Relaxed structures: SmAsO4

Biaxial strain was applied to SmAsO4 in the (001) plane. Positive strain is tensile. Indices refer to the conventional cell of the ordered crystal (I41/a). The atoms and the rest of the lattice relaxed, so that the only stress is the imposed one.

SmAsO4 (I41/a), spin-polarized, relaxed in HSE12:
{"group": "I4_1/a", "origin": 2, "cell": {"a": 5.074, "c": 11.379}, "sites": [["As", "4a", 0, 0.25, 0.125], ["O", "16f", 0.139, 0.0045, 0.2033], ["Sm", "4b", 0, 0.25, 0.625]]}

SmAsO4 (I41/a), -0.8% biaxial strain in the (001) plane, spin-polarized, relaxed in PBEsol:
{"group": "I4_1/a", "origin": 2, "cell": {"a": 5.04, "c": 11.384}, "sites": [["As", "4a", 0, 0.25, 0.125], ["O", "16f", 0.1439, 0.0029, 0.2052], ["Sm", "4b", 0, 0.25, 0.625]]}

SmAsO4 (I41/a), -0.8% biaxial strain in the (001) plane, spin-polarized, relaxed in r2SCAN:
{"group": "I4_1/a", "origin": 2, "cell": {"a": 5.045, "c": 11.577}, "sites": [["As", "4a", 0, 0.25, 0.125], ["O", "16f", 0.1401, 0.0014, 0.202], ["Sm", "4b", 0, 0.25, 0.625]]}

SmAsO4 (I41/a), -0.8% biaxial strain in the (001) plane, spin-polarized, relaxed in HSE12:
{"group": "I4_1/a", "origin": 2, "cell": {"a": 5.034, "c": 11.465}, "sites": [["As", "4a", 0, 0.25, 0.125], ["O", "16f", 0.1398, 0.0037, 0.2032], ["Sm", "4b", 0, 0.25, 0.625]]}

SmAsO4 (I41/a), +0.8% biaxial strain in the (001) plane, spin-polarized, relaxed in PBEsol:
{"group": "I4_1/a", "origin": 2, "cell": {"a": 5.122, "c": 11.218}, "sites": [["As", "4a", 0, 0.25, 0.125], ["O", "16f", 0.1423, 0.0043, 0.2055], ["Sm", "4b", 0, 0.25, 0.625]]}

SmAsO4 (I41/a), +0.8% biaxial strain in the (001) plane, spin-polarized, relaxed in r2SCAN:
{"group": "I4_1/a", "origin": 2, "cell": {"a": 5.127, "c": 11.402}, "sites": [["As", "4a", 0, 0.25, 0.125], ["O", "16f", 0.1385, 0.0028, 0.2023], ["Sm", "4b", 0, 0.25, 0.625]]}

SmAsO4 (I41/a), +0.8% biaxial strain in the (001) plane, spin-polarized, relaxed in HSE12:
{"group": "I4_1/a", "origin": 2, "cell": {"a": 5.115, "c": 11.298}, "sites": [["As", "4a", 0, 0.25, 0.125], ["O", "16f", 0.1378, 0.0052, 0.2035], ["Sm", "4b", 0, 0.25, 0.625]]}

SmAsO4 (I41/a), +1.6% biaxial strain in the (001) plane, spin-polarized, relaxed in PBEsol (doubtful):
{"group": "I4_1/a", "origin": 2, "cell": {"a": 5.162, "c": 11.14}, "sites": [["As", "4a", 0, 0.25, 0.125], ["O", "16f", 0.1411, 0.005, 0.2057], ["Sm", "4b", 0, 0.25, 0.625]]}

SmAsO4 (I41/a), +1.6% biaxial strain in the (001) plane, spin-polarized, relaxed in HSE12:
{"group": "I4_1/a", "origin": 2, "cell": {"a": 5.155, "c": 11.226}, "sites": [["As", "4a", 0, 0.25, 0.125], ["O", "16f", 0.1361, 0.0056, 0.2038], ["Sm", "4b", 0, 0.25, 0.625]]}

SmAsO4 (I41/a), +1.6% biaxial strain in the (001) plane, other dimensions held, spin-polarized, relaxed in PBEsol:
{"group": "I4_1/a", "origin": 2, "cell": {"a": 5.162, "c": 11.3}, "sites": [["As", "4a", 0, 0.25, 0.125], ["O", "16f", 0.1402, 0.0044, 0.2049], ["Sm", "4b", 0, 0.25, 0.625]]}
